Relaxed surfaces of Mo3Ga (Pm-3n)

Miller indices refer to the conventional cell with roughly a = 4.9 Å. A slab's termination, or an adsorbate's site, needn't be the most stable one. Unless it was free, the lattice is the bulk crystal's, which may come from another functional.

A (100) slab (12 Ga and 36 Mo atoms), relaxed in r2SCAN:
48
Lattice="6.9849 0 0 0 6.9849 0 0 0 29.3972" pbc="T T F"
Mo 1.746 1.746 7.481
Ga 3.575 3.575 8.359
Ga 6.902 6.902 8.359
Mo 4.32 0.94 8.681
Mo 6.157 2.553 8.681
Mo 0.94 4.32 8.681
Mo 2.553 6.157 8.681
Mo 5.239 5.239 9.629
Mo 1.746 1.746 9.757
Mo 6.141 0.88 10.984
Mo 4.336 2.612 10.984
Ga 6.968 3.51 11.042
Mo 2.612 4.336 10.984
Mo 0.88 6.141 10.984
Ga 3.51 6.968 11.042
Mo 5.239 5.239 12.167
Mo 1.746 1.746 12.276
Mo 4.373 0.871 13.473
Mo 6.104 2.621 13.473
Ga 3.5 3.5 13.457
Mo 0.871 4.373 13.473
Mo 2.621 6.104 13.473
Ga 6.978 6.978 13.457
Mo 1.746 1.746 14.702
Mo 5.239 5.239 14.695
Ga 3.485 0.007 15.94
Mo 6.114 0.88 15.924
Mo 4.364 2.612 15.924
Ga 0.007 3.485 15.94
Mo 2.612 4.364 15.924
Mo 0.88 6.114 15.924
Mo 5.239 5.239 17.121
Mo 1.746 1.746 17.231
Ga 0.017 0.017 18.355
Mo 4.372 0.844 18.414
Mo 6.105 2.649 18.414
Ga 3.475 3.475 18.355
Mo 0.844 4.372 18.414
Mo 2.649 6.105 18.414
Mo 5.239 5.239 19.64
Mo 1.746 1.746 19.768
Mo 6.045 0.828 20.717
Mo 4.432 2.665 20.717
Mo 2.665 4.432 20.717
Mo 0.828 6.045 20.717
Ga 3.41 0.083 21.038
Ga 0.083 3.41 21.038
Mo 5.239 5.239 21.916

A (100) slab (6 Ga and 18 Mo atoms), relaxed in r2SCAN with the first 8 atoms held:
24
Lattice="4.9391 0 0 0 4.9391 0 0 0 28.1624" pbc="T T F"
Mo 0 2.47 12.229
Ga 0 0 13.464
Mo 2.47 1.235 13.464
Mo 2.47 3.704 13.464
Mo 0 2.47 14.699
Mo 1.235 0 15.933
Mo 3.704 0 15.933
Ga 2.47 2.47 15.933
Mo 0 2.47 7.439
Ga 0 0 8.362
Mo 2.47 1.236 8.579
Mo 2.47 3.703 8.579
Mo 0 2.47 9.733
Mo 1.225 0 10.962
Mo 3.714 0 10.962
Ga 2.47 2.47 11.002
Mo 0 2.47 17.224
Ga 0 0 18.346
Mo 2.47 1.249 18.4
Mo 2.47 3.69 18.4
Mo 0 2.47 19.759
Mo 1.245 0 20.675
Mo 3.694 0 20.675
Ga 2.47 2.47 20.959

A (211) slab (12 Ga and 36 Mo atoms), relaxed in r2SCAN:
48
Lattice="6.9849 0 0 0 8.5547 0 0 0 25.67" pbc="T T F"
Mo 2.454 3.622 7.537
Mo 4.531 7.899 7.537
Ga 6.88 2.772 7.729
Ga 0.105 7.049 7.729
Mo 1.865 0.656 7.833
Mo 5.12 4.934 7.833
Mo 4.217 2.235 8.366
Mo 2.767 6.512 8.366
Mo 6.067 0.674 9.253
Mo 0.918 4.951 9.253
Mo 1.699 2.109 9.765
Mo 5.286 6.386 9.765
Ga 3.494 0.027 9.898
Ga 3.491 4.304 9.898
Mo 6.134 3.577 10.314
Mo 0.851 7.854 10.314
Mo 4.358 2.156 11.311
Mo 2.627 6.433 11.311
Ga 6.969 1.411 11.804
Mo 1.735 3.546 11.85
Ga 0.016 5.688 11.804
Mo 5.25 7.823 11.85
Mo 2.61 0.737 12.353
Mo 4.375 5.014 12.353
Mo 6.102 3.54 13.317
Mo 0.883 7.818 13.317
Mo 5.227 0.731 13.82
Mo 1.757 5.009 13.82
Ga 3.477 2.867 13.866
Ga 3.508 7.144 13.866
Mo 0.866 2.121 14.359
Mo 6.119 6.399 14.359
Mo 2.642 0.701 15.356
Mo 4.343 4.978 15.356
Ga 0.001 4.251 15.772
Ga 6.984 8.528 15.772
Mo 5.192 2.169 15.905
Mo 1.793 6.446 15.905
Mo 2.574 3.604 16.417
Mo 4.41 7.881 16.417
Mo 0.725 2.043 17.304
Mo 6.26 6.32 17.304
Mo 5.357 3.621 17.837
Mo 1.628 7.899 17.837
Ga 3.387 1.505 17.941
Ga 3.598 5.783 17.941
Mo 5.946 0.656 18.133
Mo 1.039 4.933 18.133

A (110) slab (6 Ga and 18 Mo atoms), relaxed in r2SCAN with the first 8 atoms held:
24
Lattice="4.9391 0 0 0 6.9849 0 0 0 24.1842" pbc="T T F"
Ga 0 0 10.782
Ga 2.47 3.492 10.782
Mo 2.47 0.873 11.656
Mo 0 2.619 11.656
Mo 1.235 5.239 12.529
Mo 3.704 5.239 12.529
Mo 0 0.873 13.402
Mo 2.47 2.619 13.402
Ga 0 3.538 7.42
Ga 2.47 6.939 7.42
Mo 2.47 4.32 8.161
Mo 0 6.157 8.161
Mo 1.235 1.746 9.065
Mo 3.704 1.746 9.065
Mo 0 4.444 9.911
Mo 2.47 6.033 9.911
Ga 0 3.524 14.232
Ga 2.47 6.953 14.232
Mo 2.47 4.381 15.301
Mo 0 6.096 15.301
Mo 1.235 1.746 15.876
Mo 3.704 1.746 15.876
Mo 0 4.237 16.789
Mo 2.47 6.24 16.789

A (210) slab (20 Ga and 60 Mo atoms), relaxed in r2SCAN:
80
Lattice="4.9391 0 0 0 22.0882 0 0 0 25.6241" pbc="T T F"
Ga 0 22.038 7.414
Mo 0 4.554 8.085
Ga 2.47 14.3 8.124
Mo 0 15.559 8.077
Ga 2.47 3.27 8.198
Mo 2.47 0.404 8.397
Mo 2.47 5.974 8.47
Mo 2.47 11.487 8.485
Mo 2.47 17.026 8.45
Mo 1.254 8.848 8.558
Mo 3.686 8.848 8.558
Mo 1.234 19.945 8.553
Mo 3.705 19.945 8.553
Mo 0 2.253 8.939
Mo 0 13.367 8.968
Ga 0 6.697 9.496
Ga 0 17.735 9.48
Mo 0 11.054 9.875
Mo 0 0.019 10.101
Mo 2.47 1.672 10.517
Mo 2.47 12.733 10.523
Mo 1.244 4.428 10.568
Mo 3.695 4.428 10.568
Mo 2.47 7.154 10.617
Mo 1.243 15.464 10.569
Mo 3.696 15.464 10.569
Mo 2.47 18.181 10.615
Ga 2.47 9.965 10.67
Ga 2.47 20.998 10.677
Mo 0 8.879 11.148
Mo 0 19.892 11.177
Ga 0 2.228 11.701
Ga 0 13.231 11.677
Mo 0 6.635 12.265
Mo 0 17.676 12.271
Mo 1.225 0.003 12.813
Mo 3.714 0.003 12.813
Mo 2.47 2.751 12.776
Ga 2.47 5.522 12.812
Mo 2.47 8.294 12.848
Mo 1.225 11.041 12.811
Mo 3.714 11.041 12.811
Mo 2.47 13.803 12.789
Ga 2.47 16.566 12.812
Mo 2.47 19.33 12.835
Mo 0 4.409 13.36
Mo 0 15.456 13.353
Ga 0 8.816 13.924
Ga 0 19.901 13.947
Mo 0 13.24 14.448
Mo 0 2.165 14.476
Ga 2.47 12.134 14.947
Ga 2.47 1.079 14.954
Mo 2.47 3.89 15.007
Mo 2.47 14.952 15.009
Mo 1.244 6.617 15.056
Mo 3.695 6.617 15.056
Mo 2.47 9.372 15.107
Mo 1.243 17.669 15.055
Mo 3.696 17.669 15.055
Mo 2.47 20.399 15.101
Mo 0 11.025 15.523
Mo 0 22.079 15.749
Ga 0 4.347 16.128
Ga 0 15.397 16.144
Mo 0 8.791 16.686
Mo 0 19.766 16.656
Mo 1.254 2.196 17.066
Mo 3.686 2.196 17.066
Mo 1.234 13.187 17.071
Mo 3.705 13.187 17.071
Mo 2.47 21.646 17.139
Mo 2.47 5.07 17.154
Mo 2.47 10.641 17.227
Mo 2.47 16.106 17.174
Ga 2.47 7.774 17.426
Mo 0 6.49 17.539
Mo 0 17.573 17.547
Ga 2.47 18.832 17.5
Ga 0 11.094 18.21

A (111) slab (16 Ga and 48 Mo atoms), relaxed in r2SCAN:
64
Lattice="6.9849 0 0 0 12.0982 0 0 0 25.9863" pbc="T T F"
Ga 0.021 12.086 7.411
Mo 2.772 0.473 8.176
Mo 5.205 2.128 8.167
Mo 2.518 3.382 8.199
Mo 6.284 6.567 8.188
Mo 1.66 8.241 8.205
Mo 6.03 9.461 8.172
Ga 6.966 4.055 8.643
Ga 3.513 10.065 8.688
Mo 4.256 4.519 9.348
Mo 5.215 0.075 9.371
Mo 0.977 1.517 9.375
Mo 1.753 6.16 9.368
Mo 4.427 7.475 9.357
Mo 0.825 10.503 9.39
Ga 3.507 2.028 10.26
Ga 6.972 8.055 10.277
Mo 6.118 2.547 10.824
Mo 1.71 4.047 10.836
Mo 6.105 5.514 10.838
Mo 2.635 11.58 10.844
Mo 2.65 8.576 10.858
Mo 5.229 10.08 10.851
Ga 0.005 0.008 11.522
Ga 3.488 6.043 11.542
Mo 4.372 0.48 12.297
Mo 1.728 2.026 12.291
Mo 4.381 3.54 12.293
Mo 0.87 6.532 12.289
Mo 5.218 8.076 12.296
Mo 0.895 9.591 12.295
Ga 6.984 4.03 12.986
Ga 3.493 10.085 13
Mo 6.105 1.536 13.689
Mo 2.597 4.523 13.691
Mo 5.26 6.039 13.69
Mo 2.623 7.583 13.697
Mo 6.096 10.575 13.694
Mo 1.765 12.088 13.696
Ga 0.005 8.071 14.444
Ga 3.488 2.008 14.465
Mo 0.858 2.534 15.143
Mo 5.248 4.034 15.135
Mo 0.843 5.538 15.128
Mo 4.372 8.6 15.148
Mo 1.782 10.067 15.151
Mo 4.359 11.567 15.162
Ga 3.506 6.059 15.71
Ga 6.971 12.087 15.726
Mo 2.515 0.499 16.611
Mo 5.262 1.941 16.615
Mo 2.667 3.612 16.596
Mo 6.05 6.639 16.63
Mo 1.74 7.954 16.618
Mo 6.222 9.596 16.638
Ga 6.965 4.049 17.299
Ga 3.511 10.059 17.344
Mo 0.72 1.543 17.811
Mo 4.447 4.654 17.815
Mo 1.832 5.874 17.782
Mo 4.193 7.548 17.798
Mo 0.975 10.732 17.787
Mo 5.273 11.986 17.819
Ga 3.472 2.028 18.575

A (310) slab (28 Ga and 84 Mo atoms), relaxed in r2SCAN:
112
Lattice="4.9391 0 0 0 31.2374 0 0 0 25.5131" pbc="T T F"
Mo 1.25 28.863 7.608
Mo 3.689 28.863 7.608
Mo 2.47 16.166 7.743
Mo 2.47 0.248 7.818
Ga 2.47 3.074 7.82
Ga 2.47 18.814 7.811
Mo 0 4.324 7.925
Mo 0 20.031 7.917
Ga 0 10.812 8.103
Ga 0 26.5 8.085
Mo 0 2.036 8.534
Mo 2.47 5.726 8.484
Mo 0 17.71 8.483
Mo 2.47 21.413 8.522
Mo 1.235 8.594 8.973
Mo 3.704 8.594 8.973
Mo 2.47 11.169 9.145
Mo 1.25 24.288 9.078
Mo 3.689 24.288 9.078
Mo 0 30.867 9.144
Mo 0 15.324 9.176
Mo 2.47 26.905 9.236
Ga 2.47 14.018 9.358
Ga 0 6.283 9.606
Ga 0 21.969 9.636
Ga 2.47 29.69 9.801
Mo 0 12.895 9.89
Mo 2.47 16.838 9.946
Mo 2.47 1.21 9.995
Mo 0 28.519 10.124
Mo 1.244 3.895 10.391
Mo 3.696 3.895 10.391
Mo 1.245 19.568 10.381
Mo 3.694 19.568 10.381
Mo 2.47 6.579 10.784
Mo 0 10.544 10.779
Mo 2.47 22.259 10.828
Mo 0 26.194 10.909
Ga 0 1.537 11.203
Ga 2.47 9.367 11.209
Ga 0 17.215 11.155
Mo 2.47 12.121 11.402
Ga 2.47 25.042 11.357
Mo 0 8.198 11.565
Mo 0 23.837 11.653
Mo 2.47 27.73 11.665
Mo 1.24 14.837 11.816
Mo 3.699 14.837 11.816
Mo 1.223 30.45 12.052
Mo 3.716 30.45 12.052
Mo 2.47 17.596 12.336
Mo 2.47 1.953 12.383
Mo 0 5.859 12.36
Mo 0 21.481 12.376
Ga 0 12.518 12.649
Ga 2.47 4.686 12.757
Ga 2.47 20.304 12.757
Ga 0 28.09 12.865
Mo 2.47 7.418 13.13
Mo 0 19.128 13.137
Mo 0 3.513 13.153
Mo 2.47 23.012 13.177
Mo 1.223 10.159 13.461
Mo 3.716 10.159 13.461
Mo 1.24 25.771 13.697
Mo 3.699 25.771 13.697
Mo 2.47 12.879 13.848
Mo 0 1.174 13.948
Mo 0 16.772 13.86
Mo 2.47 28.488 14.111
Ga 2.47 15.567 14.156
Ga 2.47 0.004 14.304
Ga 0 7.835 14.31
Ga 0 23.393 14.358
Mo 0 14.415 14.604
Mo 2.47 2.792 14.729
Mo 2.47 18.349 14.685
Mo 0 30.065 14.734
Mo 1.244 5.476 15.122
Mo 3.696 5.476 15.122
Mo 1.245 21.04 15.132
Mo 3.694 21.04 15.132
Mo 0 12.09 15.389
Mo 2.47 8.161 15.518
Mo 2.47 23.771 15.567
Mo 0 27.713 15.623
Ga 2.47 10.918 15.712
Ga 0 3.088 15.907
Ga 0 18.639 15.877
Ga 2.47 26.591 16.155
Mo 2.47 13.704 16.278
Mo 0 25.284 16.337
Mo 0 9.742 16.369
Mo 1.25 16.321 16.435
Mo 3.689 16.321 16.435
Mo 2.47 29.44 16.368
Mo 1.235 0.777 16.54
Mo 3.704 0.777 16.54
Mo 2.47 3.645 17.029
Mo 0 7.336 16.979
Mo 2.47 19.196 16.991
Mo 0 22.899 17.03
Ga 0 14.108 17.428
Ga 0 29.797 17.41
Mo 0 5.047 17.588
Mo 0 20.578 17.596
Ga 2.47 6.297 17.693
Mo 2.47 9.123 17.695
Ga 2.47 21.794 17.702
Mo 2.47 24.443 17.77
Mo 1.25 11.746 17.905
Mo 3.689 11.746 17.905

A (221) slab (28 Ga and 84 Mo atoms), relaxed in r2SCAN:
112
Lattice="11.0441 0 0 -4.4176 13.2529 0 0 0 26.1045" pbc="T T F"
Ga 4.425 1.511 7.404
Mo 1.804 1.322 7.52
Mo -0.139 8.057 7.569
Mo -1.179 5.219 7.98
Mo -3.415 11.775 7.995
Ga 5.491 5.496 8.143
Ga 3.347 12.17 8.112
Mo 10.1 0.695 8.231
Mo 3.276 3.912 8.161
Mo 7.977 7.365 8.232
Mo 1.103 10.655 8.208
Mo 0.983 5.822 8.625
Mo -1.244 12.504 8.604
Mo 0.624 2.894 8.865
Mo 6.08 2.9 8.941
Ga 8.799 2.937 8.879
Mo -1.606 9.496 8.854
Ga 6.539 9.53 8.887
Mo 3.786 9.553 8.934
Mo 3.263 6.608 9.41
Mo 1.056 13.214 9.391
Mo 7.725 5.417 9.679
Mo 1.15 8.702 9.67
Mo 5.518 12.025 9.689
Mo 3.298 2.084 9.779
Ga 1.111 0.394 9.914
Ga -1.057 7.033 9.909
Mo 7.682 0.761 10.137
Mo 5.458 7.344 10.126
Mo 4.981 4.36 10.541
Mo -0.582 4.383 10.582
Ga 2.187 4.419 10.62
Mo -2.8 11.014 10.587
Ga -0.028 11.017 10.614
Mo 2.797 11.02 10.55
Mo 9.914 1.493 10.99
Mo 7.714 8.111 10.975
Mo 3.335 0.179 11.435
Ga 5.526 1.841 11.415
Mo 7.741 3.518 11.371
Mo 1.133 6.826 11.435
Ga 3.317 8.474 11.415
Mo 5.522 10.13 11.377
Mo 1.091 2.226 11.853
Mo -1.12 8.857 11.851
Mo -1.649 5.867 12.248
Mo 3.867 5.897 12.222
Ga 6.624 5.886 12.185
Mo 1.654 12.527 12.229
Ga 4.418 12.516 12.195
Mo -3.863 12.484 12.261
Mo 3.313 2.94 12.654
Mo 1.108 9.569 12.653
Mo 7.737 1.643 13.024
Mo 5.533 8.269 13.02
Ga -1.104 3.313 13.052
Mo 1.099 4.983 13.081
Ga -3.313 9.94 13.052
Mo -1.115 11.61 13.085
Mo 5.522 3.686 13.451
Mo 3.309 10.31 13.452
Mo 8.281 7.395 13.844
Ga 2.211 0.74 13.92
Mo 4.968 0.729 13.882
Mo 10.484 0.76 13.856
Ga -0.001 7.363 13.91
Mo 2.764 7.352 13.875
Mo 7.744 4.401 14.252
Mo 5.538 11.023 14.254
Mo 1.094 3.109 14.734
Ga 3.309 4.786 14.69
Mo 5.5 6.448 14.67
Mo -1.104 9.749 14.728
Ga 1.101 11.406 14.69
Mo 3.285 13.053 14.669
Mo -1.079 5.134 15.114
Mo -3.296 11.768 15.129
Ga 6.648 2.207 15.484
Mo 9.418 2.244 15.522
Ga 4.446 8.863 15.491
Mo 7.218 8.865 15.517
Mo 3.854 2.266 15.564
Mo 1.621 8.859 15.554
Mo 1.154 5.865 15.968
Mo -1.04 12.536 15.979
Ga 7.724 6.232 16.19
Ga 5.475 12.847 16.196
Mo 5.537 4.542 16.325
Mo 1.11 1.209 16.425
Mo -1.101 7.855 16.416
Mo 3.268 11.177 16.434
Mo 5.572 0.019 16.695
Mo 3.361 6.665 16.713
Ga 0.037 3.689 17.225
Mo 2.755 3.727 17.163
Mo 8.212 3.732 17.239
Ga -2.121 10.35 17.218
Mo 0.632 10.326 17.171
Mo 6.024 10.383 17.251
Mo 7.853 0.805 17.479
Mo 5.661 7.375 17.501
Mo 5.559 2.715 17.943
Mo -1.265 5.931 17.874
Mo 3.314 9.225 17.896
Mo -3.56 12.515 17.873
Ga 3.344 1.131 17.961
Ga 1.07 7.709 17.993
Mo 10.014 1.407 18.125
Mo 7.832 8.104 18.109
Mo 4.557 11.823 18.536
Mo 7.031 5.305 18.585
Ga 4.41 5.116 18.701

A (321) slab (16 Ga and 48 Mo atoms), relaxed in r2SCAN with the first 24 atoms held:
64
Lattice="8.5547 0 0 2.8516 10.6696 0 0 0 25.1402" pbc="T T F"
Mo 7.842 4.763 10.92
Mo 6.416 7.431 10.92
Mo 2.139 1.143 11.25
Mo 3.564 6.478 11.25
Ga 4.277 9.145 11.25
Ga 8.555 9.145 11.25
Mo 7.842 0.191 11.58
Mo 6.416 2.858 11.58
Mo 4.99 0.953 12.24
Mo 3.564 3.62 12.24
Mo 0.713 2.667 12.57
Ga 1.426 5.335 12.57
Ga 5.703 5.335 12.57
Mo 2.139 8.002 12.57
Mo 7.842 7.05 12.9
Mo 6.416 9.717 12.9
Mo 4.99 7.812 13.56
Mo 3.564 10.479 13.56
Ga 2.852 1.524 13.89
Ga 7.129 1.524 13.89
Mo 7.842 4.192 13.89
Mo 9.268 9.526 13.89
Mo 4.99 3.239 14.22
Mo 3.564 5.906 14.22
Ga 9.894 9.899 7.403
Ga 5.753 9.968 7.422
Mo 7.906 1.742 7.499
Mo 4.981 1.037 7.671
Mo 3.606 3.715 7.888
Mo 9.218 4.274 8.304
Mo 2.23 1.815 8.362
Ga 2.779 6.189 8.546
Mo 6.508 3.277 8.63
Ga 7.056 6.064 8.59
Mo 7.855 8.688 8.63
Mo 4.915 7.88 8.952
Mo 3.581 10.528 8.974
Mo 6.363 0.587 9.606
Mo 10.707 8.605 9.649
Mo 4.938 4.947 9.873
Mo 6.488 10.237 9.948
Ga 4.277 2.284 10
Ga 8.58 2.282 9.999
Mo 2.11 4.057 10.229
Mo 9.224 6.679 10.228
Mo 2.185 3.971 14.941
Mo 9.291 6.623 14.912
Ga 2.838 8.392 15.117
Ga 7.1 8.42 15.124
Mo 6.458 5.732 15.249
Mo 4.971 0.458 15.339
Mo 0.689 2.035 15.475
Mo 4.999 10.147 15.671
Mo 7.78 0.124 16.087
Mo 6.471 2.805 16.141
Mo 3.53 2.001 16.455
Mo 4.9 7.389 16.504
Ga 8.637 4.488 16.595
Ga 4.364 4.605 16.592
Mo 9.208 8.824 16.735
Mo 2.262 6.384 16.789
Mo 7.76 6.969 17.21
Mo 6.618 9.749 17.393
Mo 3.555 9.08 17.552
